Relaxed point defects in Li2Mg2Si3Te3Se6 (P1)

Each is one defect in a periodic cell, named by the atoms that it adds and removes. Nearby atoms may have rearranged, and its site needn't be the most stable one. Unless it was free, the lattice is the bulk crystal's, which may come from another functional.

Li in place of one Te atom (Li9Mg8Se24Si12Te11, charge +1), loosely relaxed in r2SCAN:
64
Lattice="-7.0292 0.0025 6.6955 7.0297 0.0047 6.696 3.0647 18.4955 0.0101" pbc="T T T"
Se 1.008 6.367 2.184
Te 0.893 10.224 2.324
Se -2.368 0.152 2.516
Se 1.066 1.971 2.533
Se 0.736 14.391 2.545
Te 4.552 16.694 2.472
Se 4.244 12.708 2.771
Si -1.111 1.934 2.99
Si 2.04 8.133 3.115
Mg -1.356 6.498 3.175
Li 1.946 4.263 3.253
Si 5.555 14.463 3.305
Mg 1.877 16.514 3.461
Li 1.897 12.483 3.92
Te -1.281 2.034 5.59
Te 5.748 1.991 5.59
Se -1.274 5.97 5.729
Te 1.903 7.878 5.655
Se 5.912 10.437 5.665
Se -1.662 18.312 5.713
Se 5.359 18.305 5.717
Se -4.68 4.21 5.812
Se 2.395 4.151 5.772
Se 5.873 5.905 5.806
Te -1.2 14.589 5.864
Te 5.78 14.564 5.878
Se 2.151 16.158 6.014
Si -2.502 4.193 6.271
Si 4.562 4.162 6.281
Li 4.686 8.184 6.425
Si 8.072 10.372 6.419
Li -2.552 8.041 6.592
Se 2.105 11.878 6.556
Si -2.731 16.527 6.575
Si 4.293 16.517 6.575
Mg -5.661 1.992 6.671
Mg 1.38 1.983 6.697
Li 0.68 18.12 6.71
Li 7.689 18.108 6.744
Mg -2.478 12.239 6.911
Mg 4.595 12.142 7.036
Se -0.949 10.104 7.124
Si 1.312 9.86 7.184
Se 1.094 6.466 8.797
Te -2.427 4 8.89
Te 4.562 3.994 8.888
Se 4.358 8.522 8.937
Se -2.342 0.147 9.182
Se -2.82 8.181 9.174
Si 2.108 8.48 9.203
Se 0.609 14.406 9.158
Te 4.527 16.591 9.162
Se 1.086 2.017 9.251
Se 4.658 12.447 9.585
Si -1.098 1.932 9.679
Li -1.493 10.456 9.704
Li 1.949 4.343 9.978
Mg -1.176 6.389 9.979
Si 5.652 14.413 9.979
Mg 1.838 16.491 10.145
Li 2.212 12.742 10.226
Te 1.856 8.307 11.901
Se 2.125 12.296 12.696
Se 2.155 16.187 12.701

Li in place of one Te atom (Li9Mg8Se24Si12Te11, charge +3), loosely relaxed in r2SCAN:
64
Lattice="-7.0292 0.0025 6.6955 7.0297 0.0047 6.696 3.0647 18.4955 0.0101" pbc="T T T"
Se 0.627 14.47 2.268
Te 4.499 16.667 2.307
Se 1.276 6.258 2.404
Te 0.815 10.109 2.441
Se -2.416 0.178 2.485
Se 1.075 1.919 2.567
Se 4.373 12.611 2.594
Si -1.1 1.887 3.031
Si 5.559 14.487 3.117
Si 2.245 8.127 3.168
Mg 1.816 16.518 3.334
Mg -1.061 6.3 3.439
Li 1.938 12.639 3.402
Li 2.051 4.068 3.474
Te -1.267 1.965 5.641
Te 5.749 2.015 5.639
Se 5.35 18.348 5.616
Se -1.71 18.373 5.618
Te 1.99 8.165 5.736
Te -1.219 14.645 5.652
Te 5.807 14.621 5.685
Se -4.59 4.246 5.863
Se 5.813 10.229 5.9
Si 0.979 10.449 5.903
Se 2.122 16.19 5.879
Se 2.377 4.243 5.973
Se -1.086 5.879 5.965
Se 5.811 5.955 5.99
Se 1.979 12.375 6.024
Se -1.152 10.267 6.232
Si -2.421 4.126 6.387
Si 4.557 4.145 6.422
Si -2.768 16.56 6.405
Si 4.264 16.557 6.421
Si 7.993 10.311 6.565
Mg -5.65 2.02 6.707
Mg 1.387 1.966 6.728
Li -2.345 7.971 6.677
Mg -2.583 12.402 6.711
Li 0.595 18.09 6.698
Li 7.663 18.075 6.69
Mg 4.526 12.315 6.795
Li 4.668 8.097 6.912
Te -2.418 3.983 8.996
Te 4.634 4.011 9.024
Se 1.103 6.546 9.02
Se 0.612 14.437 8.978
Te 4.486 16.648 9.005
Se -2.421 0.189 9.189
Se -2.607 8.305 9.233
Se 1.08 1.926 9.283
Se 4.515 12.493 9.354
Se 4.396 8.381 9.56
Si -1.1 1.901 9.723
Si 5.564 14.452 9.771
Li 1.997 4.159 10.03
Mg 1.807 16.527 10.01
Li -1.576 10.499 10.09
Mg -1.248 6.328 10.174
Li 2.156 12.916 10.243
Si 2.438 7.706 10.292
Se 2.126 16.15 12.553
Te 1.883 7.946 12.707
Se 1.973 12.188 12.66

Li in place of one Te atom (Li9Mg8Se24Si12Te11, charge -1), loosely relaxed in r2SCAN:
64
Lattice="-7.0292 0.0025 6.6955 7.0297 0.0047 6.696 3.0647 18.4955 0.0101" pbc="T T T"
Te 4.452 16.541 2.335
Se 1.083 6.363 2.433
Te 0.68 10.196 2.422
Se 0.56 14.479 2.39
Se -2.416 0.158 2.548
Se 1.037 1.964 2.648
Se 4.391 12.472 2.72
Si -1.151 1.911 3.08
Si 2.12 8.235 3.193
Mg -1.29 6.487 3.391
Li 1.972 12.524 3.441
Mg 1.88 16.475 3.425
Li 1.936 4.22 3.455
Si 5.49 14.346 3.54
Te 5.807 2.038 5.644
Te -1.286 1.974 5.681
Se 5.433 17.735 5.71
Se -1.698 18.334 5.668
Te 1.954 8.205 5.766
Se -1.239 10.329 5.766
Se 5.75 10.799 5.835
Te -1.337 14.578 5.757
Se 2.316 3.834 5.939
Se -4.643 4.136 5.887
Se -1.277 5.982 5.933
Se 5.545 6.014 5.931
Se 2.121 16.134 5.941
Se 1.856 12.353 5.984
Si 4.479 4.115 6.395
Si -2.471 4.168 6.406
Si 0.889 10.4 6.541
Li 7.658 14.292 6.471
Si -2.802 16.526 6.503
Mg 1.442 1.446 6.632
Si 7.855 10.493 6.558
Si 4.337 15.841 6.606
Li -2.517 8.251 6.703
Mg 4.336 12.951 6.668
Li 0.6 17.994 6.725
Mg -5.61 1.921 6.803
Li 4.586 8.579 6.753
Li 7.654 18.199 6.774
Mg -2.521 12.225 6.928
Te -2.448 4 9.009
Te 4.591 4.016 9.015
Se 1.065 6.332 9.131
Te 0.716 10.201 9.114
Se -2.483 0.184 9.204
Se 1.028 1.894 9.195
Se 4.474 12.549 9.241
Se 0.546 14.354 9.172
Te 4.392 16.62 9.173
Se -2.747 8.422 9.263
Se 4.248 8.429 9.34
Si -1.134 1.878 9.706
Si 2.066 8.217 9.898
Si 5.448 14.444 9.895
Li 1.956 4.14 10.042
Li 2.032 12.525 10.047
Mg 1.712 16.427 9.988
Mg -1.305 6.477 10.088
Te 1.719 8.217 12.464
Se 2.044 16.413 12.549
Se 2.102 12.265 12.627

Li in place of one Te atom (Li9Mg8Se24Si12Te11, charge +2, atomic moments summing to 0.5 μB), relaxed in r2SCAN:
64
Lattice="-7.0292 0.0025 6.6955 7.0297 0.0047 6.696 3.0647 18.4955 0.0101" pbc="T T T"
Se 0.64 14.486 2.281
Te 4.506 16.664 2.321
Se 1.237 6.276 2.363
Se -2.408 0.181 2.488
Se 1.073 1.937 2.578
Se 4.384 12.64 2.564
Te 0.833 10.157 2.673
Si -1.105 1.901 3.038
Si 5.574 14.482 3.123
Si 2.242 8.087 3.24
Mg 1.826 16.525 3.346
Mg -1.063 6.334 3.441
Li 2.02 4.129 3.453
Li 2.019 12.736 3.486
Si 0.905 10.447 5.479
Te 5.755 2.009 5.648
Se 5.363 18.349 5.624
Se -1.694 18.361 5.627
Te -1.267 1.971 5.65
Te -1.24 14.617 5.68
Te 5.766 14.602 5.698
Te 1.997 8.184 5.763
Se -4.599 4.208 5.854
Se 5.787 10.252 5.926
Se 2.123 16.211 5.89
Se 2.392 4.232 5.956
Se -1.102 5.886 5.969
Se 5.844 5.947 5.973
Se 1.925 12.36 6.004
Si -2.432 4.138 6.384
Si 4.573 4.158 6.411
Se -1.099 10.228 6.434
Si -2.761 16.551 6.423
Si 4.267 16.561 6.431
Li -2.355 8.018 6.645
Si 7.978 10.341 6.601
Mg -5.647 2 6.716
Mg 1.389 1.972 6.724
Mg -2.586 12.299 6.662
Li 0.606 18.098 6.709
Li 7.667 18.09 6.701
Mg 4.412 12.29 6.767
Li 4.659 8.098 6.864
Te -2.43 3.98 8.995
Te 4.634 4.012 9.016
Se 1.098 6.496 8.97
Se 0.636 14.44 9.006
Te 4.487 16.642 9.018
Se -2.409 0.181 9.196
Se -2.632 8.266 9.218
Se 1.075 1.939 9.28
Se 4.529 12.512 9.347
Se 4.405 8.315 9.472
Si -1.105 1.909 9.729
Si 5.579 14.454 9.792
Li 1.973 4.201 10.004
Mg 1.817 16.521 10.035
Li -1.552 10.497 10.067
Mg -1.216 6.339 10.152
Li 2.152 12.836 10.233
Si 2.506 7.541 10.302
Te 1.929 8.007 12.648
Se 2.127 16.176 12.577
Se 1.929 12.252 12.69

Li in place of one Si atom (Li9Mg8Se24Si11Te12, charge -3), relaxed in r2SCAN:
64
Lattice="-7.0292 0.0025 6.6955 7.0297 0.0047 6.696 3.0647 18.4955 0.0101" pbc="T T T"
Se 1.082 6.3 2.448
Se 0.624 14.32 2.431
Te 4.48 16.7 2.412
Se 1.364 1.747 2.481
Te 0.775 10.144 2.458
Se 0.495 18.49 2.487
Se 4.459 12.502 2.667
Li -0.986 1.733 2.855
Si 5.496 14.446 3.128
Si 2.129 8.126 3.22
Li 1.929 3.952 3.305
Mg 1.688 16.568 3.314
Mg -1.353 6.337 3.358
Li 2.01 12.457 3.482
Se -1.689 18.311 5.592
Te -1.287 2.111 5.653
Te 5.757 2.115 5.702
Te 5.667 14.598 5.731
Se 5.271 18.346 5.706
Se 2.333 4.183 5.839
Te 1.955 8.108 5.807
Se -1.19 10.3 5.816
Se 5.83 10.311 5.816
Te -1.341 14.576 5.76
Se -4.622 4.228 5.888
Se -1.291 6.02 5.937
Se 5.706 6.071 5.915
Se 2.04 16.254 5.921
Se 2.001 12.213 6.023
Si -2.447 4.15 6.429
Si 4.475 4.272 6.476
Si -2.781 16.594 6.505
Si 4.18 16.555 6.48
Si 0.938 10.308 6.587
Si 7.96 10.307 6.587
Li -2.412 8.177 6.743
Li 0.659 18.315 6.718
Mg -5.573 1.991 6.778
Mg 1.256 2.022 6.767
Li 4.613 8.22 6.794
Mg -2.588 12.213 6.808
Mg 4.451 12.222 6.833
Li 7.608 18.152 6.828
Te 4.633 4.008 8.949
Te -2.422 4.059 9.047
Se 1.1 6.368 9.114
Se 0.612 14.443 9.116
Te 4.418 16.542 9.077
Te 0.775 10.183 9.157
Se -2.289 0.164 9.254
Se 1.084 1.995 9.335
Se -2.743 8.391 9.29
Se 4.316 8.441 9.348
Se 4.45 12.467 9.397
Si -1.098 1.978 9.819
Si 2.152 8.185 9.926
Si 5.541 14.375 9.86
Li 2.138 4.218 10.047
Mg -1.269 6.439 10.091
Mg 1.808 16.49 10.141
Li 1.984 12.523 10.151
Te 1.934 8.104 12.504
Se 1.992 12.209 12.701
Se 2.096 16.223 12.679

Li in place of one Si atom (Li9Mg8Se24Si11Te12, charge -2, atomic moments summing to 0.6 μB), loosely relaxed in r2SCAN:
64
Lattice="-7.0292 0.0025 6.6955 7.0297 0.0047 6.696 3.0647 18.4955 0.0101" pbc="T T T"
Se 0.992 1.597 2.417
Se 1.025 6.275 2.445
Te 4.549 16.662 2.413
Se 0.624 18.263 2.385
Te 0.727 10.124 2.466
Se 0.734 14.236 2.467
Se 4.583 12.493 2.682
Li -1.314 1.891 2.984
Si 5.615 14.436 3.134
Li 1.752 3.837 3.228
Si 2.076 8.104 3.225
Mg -1.398 6.361 3.358
Mg 1.855 16.367 3.426
Li 2.116 12.33 3.493
Se -1.603 18.311 5.626
Te -1.345 2.086 5.694
Te 5.725 2.154 5.687
Se 2.282 4.186 5.743
Te 5.775 14.625 5.74
Se 5.335 18.436 5.698
Te 1.934 8.087 5.814
Se -1.174 10.299 5.794
Se 5.84 10.349 5.818
Te -1.215 14.571 5.791
Se -4.687 4.207 5.913
Se -1.333 5.99 5.935
Se 5.673 6.078 5.905
Se 2.028 12.206 6.019
Se 2.163 16.264 6.029
Si -2.508 4.147 6.439
Si 4.405 4.306 6.436
Si -2.69 16.561 6.498
Si 4.33 16.605 6.481
Si 0.948 10.306 6.589
Si 7.965 10.31 6.603
Li 7.707 18.134 6.637
Mg -5.629 1.958 6.735
Li -2.431 8.188 6.726
Mg 1.218 2.075 6.75
Li 4.595 8.259 6.787
Mg -2.541 12.198 6.818
Mg 4.475 12.26 6.834
Li 0.703 18.283 6.791
Te 4.452 4.089 8.92
Te -2.552 4.032 9.05
Se 1.015 6.406 9.097
Se 0.726 14.461 9.113
Te 4.698 16.675 9.087
Te 0.764 10.218 9.158
Se -2.328 0.15 9.296
Se 1.015 2.064 9.318
Se -2.806 8.392 9.274
Se 4.265 8.448 9.346
Se 4.429 12.605 9.389
Si -1.166 1.999 9.811
Si 2.099 8.203 9.929
Si 5.661 14.396 9.9
Li 1.99 4.3 10.08
Mg -1.349 6.451 10.082
Mg 1.962 16.533 10.082
Li 1.988 12.534 10.224
Te 1.909 8.099 12.505
Se 2.206 16.184 12.617
Se 2.025 12.214 12.754

Mg in place of one Se atom (Li8Mg9Se23Si12Te12, charge +2), relaxed in r2SCAN:
64
Lattice="-7.0292 0.0025 6.6955 7.0297 0.0047 6.696 3.0647 18.4955 0.0101" pbc="T T T"
Se 1.041 6.448 2.335
Te 1.078 10.377 2.403
Se 0.588 14.365 2.366
Te 4.415 16.719 2.387
Se -2.456 0.22 2.541
Se 1.035 1.983 2.626
Se 4.453 12.629 2.816
Si -1.146 1.952 3.071
Si 2.148 8.167 3.24
Si 5.561 14.604 3.2
Li 1.945 4.256 3.379
Mg -1.28 6.489 3.414
Mg -1.579 10.998 3.354
Mg 1.711 16.497 3.36
Li 1.988 12.794 3.613
Mg 4.483 12.12 5.454
Te -1.319 2.039 5.677
Te 5.714 2.033 5.676
Se -1.703 18.338 5.67
Te 1.867 8.093 5.796
Se 5.915 10.104 5.827
Te -1.318 14.559 5.758
Te 5.812 14.611 5.762
Se 5.257 18.268 5.783
Se 2.341 4.204 5.918
Se -1.252 5.984 5.931
Se 5.783 5.967 5.94
Se -1.247 10.404 5.885
Se 2.059 16.113 5.904
Se -4.689 4.226 5.961
Se 2.019 12.304 6.126
Si -2.51 4.192 6.419
Si 4.517 4.186 6.404
Si 8.049 10.327 6.492
Si 0.994 10.351 6.549
Si 4.179 16.446 6.545
Si -2.787 16.547 6.476
Li 4.579 8.099 6.738
Li 0.614 18.08 6.741
Mg -5.676 1.972 6.762
Mg 1.333 1.973 6.773
Li -2.378 8.151 6.814
Li 7.611 18.151 6.763
Mg -2.641 12.362 6.931
Te -2.414 4.053 9.026
Te 4.569 4.055 9.018
Se 0.581 14.581 9.006
Se 1.247 6.407 9.118
Te 0.622 10.166 9.091
Te 4.444 16.229 9.11
Se -2.42 0.198 9.229
Se 1.052 1.913 9.33
Se 4.338 8.617 9.297
Se -2.718 8.42 9.352
Si -1.129 1.936 9.763
Si 5.525 13.911 9.869
Si 2.131 8.298 9.952
Li 1.977 4.161 10.142
Mg -1.178 6.46 10.097
Li 1.486 12.569 10.142
Mg 1.821 16.564 10.136
Te 2.015 8.092 12.508
Se 2.049 12.224 12.558
Se 2.077 16.238 12.676

Mg in place of one Se atom (Li8Mg9Se23Si12Te12, charge +4), loosely relaxed in r2SCAN:
64
Lattice="-7.0292 0.0025 6.6955 7.0297 0.0047 6.696 3.0647 18.4955 0.0101" pbc="T T T"
Se 1.061 6.455 2.284
Se 0.499 14.547 2.34
Te 1.172 10.375 2.384
Te 4.483 16.851 2.429
Se -2.482 0.185 2.524
Se 0.993 1.983 2.586
Se 4.265 12.766 2.795
Si -1.187 1.944 3.031
Si 2.188 8.131 3.24
Si 5.501 14.649 3.216
Li 1.939 4.25 3.32
Mg -1.25 6.194 3.375
Mg 1.852 16.668 3.416
Mg -1.28 9.848 3.567
Li 1.827 12.938 3.781
Mg 4.476 12.081 5.405
Te -1.339 2.033 5.629
Te 5.711 2.018 5.619
Se -1.747 18.419 5.659
Se 5.331 18.378 5.673
Se 2.357 4.295 5.844
Te 1.818 8.049 5.785
Se 5.916 10.066 5.774
Te 5.79 14.647 5.778
Se -4.685 4.296 5.917
Se -1.2 5.939 5.913
Se 5.877 5.898 5.94
Te -1.262 14.689 5.874
Se 2.09 16.184 5.941
Se -1.236 10.392 6.014
Se 2.052 12.291 6.217
Si 4.525 4.174 6.343
Si -2.511 4.188 6.388
Si 4.237 16.594 6.42
Si 8.031 10.312 6.452
Si -2.825 16.684 6.55
Li 4.582 7.996 6.554
Si 1.051 10.315 6.613
Mg -5.713 2.09 6.733
Mg 1.318 2.088 6.67
Li 0.591 18.174 6.718
Li 7.653 18.17 6.75
Li -2.301 8.072 6.901
Mg -2.741 12.32 6.913
Te -2.459 4.017 8.987
Te 4.468 3.957 8.953
Se 0.521 14.548 9.012
Se 1.141 6.315 9.082
Te 0.69 10.105 9.134
Te 4.25 16.759 9.083
Se -2.484 0.202 9.197
Se 1.017 1.881 9.232
Se 4.277 8.183 9.152
Se -2.678 8.406 9.412
Si -1.163 1.927 9.714
Si 2.087 8.138 9.956
Li 1.911 4.123 10.127
Mg -1.225 6.379 10.112
Li 1.511 12.521 10.141
Si 5.707 15.083 10.107
Mg 1.603 16.582 10.229
Te 2.1 8.109 12.519
Se 1.937 12.301 12.624
Se 2.083 16.18 12.73

Mg in place of one Se atom (Li8Mg9Se23Si12Te12, charge -2), loosely relaxed in r2SCAN:
64
Lattice="-7.0292 0.0025 6.6955 7.0297 0.0047 6.696 3.0647 18.4955 0.0101" pbc="T T T"
Se 1.069 6.316 2.268
Te 0.766 10.143 2.398
Se 0.523 14.355 2.451
Te 4.311 16.511 2.559
Se 4.493 12.445 2.715
Se -2.395 0.168 2.768
Se 1.064 1.832 2.782
Si 2.129 8.122 3.1
Mg -1.339 6.239 3.232
Li 1.948 4.158 3.261
Si 5.541 14.345 3.273
Si -1.203 1.997 3.516
Li 1.992 12.458 3.465
Mg 1.548 16.437 3.554
Mg 2.394 0.308 4.621
Te 5.802 2.327 5.674
Se 2.257 4.411 5.697
Se 5.759 6.261 5.706
Te 1.949 8.104 5.688
Se -1.203 10.281 5.743
Se 5.842 10.337 5.74
Se -1.18 5.768 5.776
Te -1.554 14.59 5.767
Te 5.657 14.599 5.795
Se -4.471 3.966 5.877
Se -1.736 18.332 5.874
Se 1.968 12.218 5.998
Se 1.815 15.955 6.033
Se 8.989 16.452 6.121
Te -0.969 1.723 6.171
Si 4.42 4.549 6.238
Si 3.984 16.66 6.216
Si -2.302 3.931 6.428
Si 0.928 10.291 6.503
Si 7.96 10.303 6.531
Li -2.361 8.071 6.555
Si -2.893 16.578 6.614
Li 4.602 8.294 6.694
Mg -2.596 12.127 6.85
Mg 4.432 12.218 6.793
Li 4.629 0.11 6.946
Mg -5.727 1.982 6.921
Mg 1.901 2.088 6.891
Li 0.563 18 6.91
Te 4.668 3.943 8.688
Te 4.421 16.621 8.935
Te -2.361 3.991 9.022
Se 1.187 6.275 9.039
Se -2.762 8.4 9.097
Te 0.775 10.095 9.076
Se 0.611 14.46 9.171
Se 4.362 8.364 9.276
Se 1.159 1.865 9.425
Se 4.385 12.478 9.363
Se -2.43 0.152 9.477
Si -1.035 1.96 9.835
Si 2.191 8.133 9.838
Si 5.404 14.423 9.793
Mg -1.208 6.532 9.898
Li 2.202 4.142 10.05
Li 1.936 12.456 10.146
Mg 1.871 16.468 10.222
Te 1.958 8.102 12.408
Se 2.013 12.204 12.693

Mg in place of one Se atom (Li8Mg9Se23Si12Te12, charge -4), loosely relaxed in r2SCAN:
64
Lattice="-7.0292 0.0025 6.6955 7.0297 0.0047 6.696 3.0647 18.4955 0.0101" pbc="T T T"
Te 4.28 16.362 1.78
Se 1.163 1.842 2.284
Te 0.786 10.122 2.504
Se 0.996 6.228 2.598
Se 0.892 14.336 2.583
Si -0.92 1.003 2.775
Se 4.186 8.214 2.756
Se 4.666 12.547 2.8
Si 5.516 14.622 3.343
Li 1.828 3.995 3.435
Si 1.998 8.126 3.355
Mg 1.928 16.685 3.39
Mg -1.393 6.084 3.522
Li 2.227 12.288 3.573
Se 4.978 18.415 5.331
Se -4.527 0.081 5.38
Li 7.432 18.383 5.406
Te 5.86 2.183 5.579
Te -1.188 14.965 5.58
Te -1.468 2.104 5.747
Si -3.005 16.862 5.732
Se 2.322 4.121 5.94
Se -4.646 4.382 5.928
Se 2.124 16.116 5.876
Te 1.73 8.167 5.952
Se 5.562 10.11 5.975
Te 5.967 14.532 5.951
Se -1.281 6.022 6.092
Se -1.333 10.568 6.075
Se 1.946 12.294 6.14
Se 5.622 5.996 6.202
Si 4.298 16.504 6.366
Mg -5.487 2.064 6.526
Si 7.809 10.51 6.493
Si 4.469 4.113 6.572
Si -2.495 4.204 6.561
Mg 1.141 1.949 6.674
Si 0.823 10.427 6.732
Li -2.512 8.31 6.844
Mg 4.452 12.192 6.84
Mg -2.521 12.826 6.924
Li 0.488 17.924 6.936
Li 4.378 8.143 6.972
Mg 8.831 15.578 7.176
Se 7.931 17.996 7.949
Te 4.497 16.59 8.961
Te 4.668 3.497 9.055
Se 0.597 14.674 9.083
Se 1.048 2.071 9.212
Te -2.541 3.998 9.162
Se 0.956 6.323 9.265
Te 0.83 10.205 9.33
Se 4.621 12.521 9.386
Se 4.255 8.127 9.501
Se 0.973 18.406 9.471
Si -1.122 1.914 9.716
Si 5.686 14.461 9.773
Li 2.054 12.722 10.033
Li 2.103 4.218 10.082
Si 2.079 8.105 10.119
Mg -1.349 6.38 10.367
Mg 2.306 15.82 10.588
Se 2.385 13.667 12.356
Te 1.823 8.116 12.632

Mg in place of one Se atom (Li8Mg9Se23Si12Te12, charge +3, atomic moments summing to 0.5 μB), loosely relaxed in r2SCAN:
64
Lattice="-7.0292 0.0025 6.6955 7.0297 0.0047 6.696 3.0647 18.4955 0.0101" pbc="T T T"
Se 1.07 6.452 2.3
Te 1.177 10.382 2.393
Se 0.521 14.506 2.351
Te 4.434 16.822 2.416
Se -2.472 0.196 2.52
Se 1.004 2.006 2.594
Se 4.338 12.743 2.807
Si -1.174 1.934 3.043
Si 2.188 8.143 3.245
Si 5.525 14.668 3.223
Li 1.945 4.253 3.344
Mg -1.242 6.222 3.388
Mg 1.762 16.575 3.395
Mg -1.313 9.976 3.549
Li 1.868 12.954 3.728
Mg 4.492 12.138 5.421
Te -1.34 2.028 5.648
Te 5.702 2.016 5.638
Se -1.745 18.399 5.659
Se 5.275 18.362 5.678
Te 1.829 8.06 5.792
Se 5.906 10.098 5.818
Te -1.295 14.675 5.809
Te 5.78 14.672 5.786
Se -4.691 4.275 5.929
Se 2.352 4.274 5.868
Se -1.217 5.946 5.923
Se 5.856 5.91 5.943
Se 2.06 16.175 5.932
Se -1.247 10.401 6.019
Se 2.04 12.298 6.183
Si -2.516 4.18 6.398
Si 4.522 4.169 6.362
Si 8.036 10.332 6.458
Si -2.819 16.634 6.521
Si 4.188 16.582 6.503
Li 4.588 8.021 6.574
Si 1.043 10.333 6.598
Mg -5.708 2.047 6.737
Mg 1.319 2.051 6.7
Li 0.575 18.133 6.729
Li 7.599 18.147 6.742
Li -2.32 8.089 6.889
Mg -2.693 12.432 6.904
Te -2.466 4.039 8.999
Te 4.49 3.97 8.972
Se 0.547 14.585 9.025
Se 1.15 6.343 9.089
Te 0.72 10.15 9.134
Te 4.391 16.723 9.098
Se -2.485 0.222 9.208
Se 4.293 8.226 9.178
Se 1.011 1.943 9.259
Se -2.676 8.408 9.408
Si -1.166 1.941 9.726
Si 5.484 14.568 9.926
Si 2.092 8.172 9.958
Li 1.92 4.15 10.137
Mg -1.223 6.385 10.113
Li 1.577 12.589 10.135
Mg 1.739 16.61 10.149
Te 2.079 8.112 12.518
Se 1.972 12.287 12.611
Se 2.073 16.221 12.68

Mg in place of one Se atom (Li8Mg9Se23Si12Te12, charge -1, atomic moments summing to 0.3 μB), loosely relaxed in r2SCAN:
64
Lattice="-7.0292 0.0025 6.6955 7.0297 0.0047 6.696 3.0647 18.4955 0.0101" pbc="T T T"
Se 1.072 6.329 2.275
Te 0.757 10.154 2.382
Se 0.564 14.369 2.427
Te 4.295 16.472 2.535
Se 4.508 12.435 2.692
Se -2.421 0.166 2.763
Se 1.018 1.87 2.779
Si 2.13 8.144 3.101
Si 5.565 14.322 3.239
Li 1.942 4.185 3.25
Mg -1.324 6.284 3.253
Li 2.003 12.445 3.448
Si -1.262 2.023 3.507
Mg 1.543 16.443 3.568
Mg 2.203 0.207 4.449
Te 5.715 2.254 5.728
Se 2.256 4.385 5.694
Se 5.775 6.206 5.732
Te 1.96 8.113 5.683
Se -1.197 10.281 5.724
Se 5.849 10.338 5.723
Te -1.45 14.589 5.731
Se -1.183 5.761 5.798
Te 5.707 14.576 5.77
Se -4.51 3.983 5.906
Se -1.693 18.335 5.89
Se 1.97 12.228 5.984
Se 1.98 16.078 6.045
Te -1.055 1.705 6.208
Si 4.172 16.679 6.225
Si 4.419 4.521 6.271
Si -2.336 3.951 6.446
Si 0.929 10.298 6.493
Si 7.967 10.311 6.518
Li -2.363 8.086 6.569
Si -2.824 16.547 6.581
Li 4.619 8.289 6.696
Mg -2.586 12.129 6.818
Mg 4.423 12.192 6.782
Mg -5.741 1.973 6.906
Mg 1.642 2.243 6.97
Li 0.555 17.966 7.009
Li 7.902 18.429 7.022
Te 4.615 3.981 8.73
Te 4.485 16.663 8.936
Te -2.388 4.005 9.045
Se 1.178 6.288 9.033
Se -2.758 8.41 9.109
Te 0.768 10.106 9.062
Se 0.615 14.463 9.096
Se 4.36 8.382 9.271
Se 4.39 12.505 9.347
Se 1.106 1.866 9.483
Se -2.494 0.123 9.553
Si 2.19 8.148 9.829
Si 5.447 14.421 9.768
Si -1.107 1.961 9.866
Mg -1.199 6.56 9.923
Li 2.151 4.187 10.099
Li 1.932 12.454 10.13
Mg 1.896 16.437 10.167
Te 1.955 8.106 12.397
Se 2.015 12.219 12.678
Se 2.043 16.341 12.759

Mg in place of one Se atom (Li8Mg9Se23Si12Te12, charge -3, atomic moments summing to 0.4 μB), relaxed in r2SCAN:
64
Lattice="-7.0292 0.0025 6.6955 7.0297 0.0047 6.696 3.0647 18.4955 0.0101" pbc="T T T"
Mg 2.214 15.714 0.516
Te 4.343 16.454 2.312
Se 1.159 1.796 2.364
Se 0.863 14.317 2.428
Te 0.732 10.039 2.489
Se 4.504 12.468 2.501
Se 1.011 6.193 2.611
Se 4.203 8.214 2.736
Si -0.956 1.08 2.888
Si 5.51 14.394 3.083
Si 2.025 8.084 3.349
Li 1.826 3.968 3.502
Mg -1.386 6.153 3.536
Li 2.102 12.248 3.48
Mg 1.741 16.596 3.495
Se -4.442 0.036 5.5
Se 1.869 0.027 5.519
Te -1.163 14.837 5.51
Si -2.87 16.804 5.525
Li 7.371 18.396 5.554
Te 5.807 2.191 5.7
Te 5.718 14.634 5.664
Te -1.436 2.135 5.86
Te 1.816 8.145 5.938
Se 5.786 10.262 5.859
Se -1.314 10.441 5.925
Se 2.32 4.2 6.007
Se -4.674 4.35 6.02
Se 1.951 12.256 6.031
Se 1.991 16.223 5.999
Se -1.3 6.025 6.116
Se 5.672 6.024 6.216
Si 4.181 16.576 6.371
Si 8.039 10.516 6.528
Mg -5.524 2.026 6.592
Si -2.516 4.22 6.631
Si 4.465 4.192 6.643
Mg -2.674 12.62 6.576
Si 0.836 10.386 6.656
Mg 4.449 12.194 6.717
Li -2.521 8.247 6.833
Mg 1.138 2.087 6.856
Li 4.526 8.284 6.895
Li 0.596 18.145 7.056
Se 8.052 17.942 8.034
Se 0.563 14.521 8.912
Te 4.486 16.58 8.993
Te 4.657 3.572 9.118
Te -2.534 3.984 9.239
Se 0.98 6.312 9.247
Te 0.8 10.19 9.253
Se 4.594 12.5 9.267
Se 1.062 2.038 9.385
Se 4.266 8.188 9.447
Se 0.957 18.382 9.618
Si 5.682 14.408 9.698
Si -1.118 1.911 9.856
Li 2.054 12.649 9.957
Si 2.095 8.111 10.069
Li 2.099 4.246 10.177
Mg -1.315 6.392 10.374
Mg 2.183 15.814 10.477
Se 2.244 13.798 12.239
Te 1.827 8.074 12.589
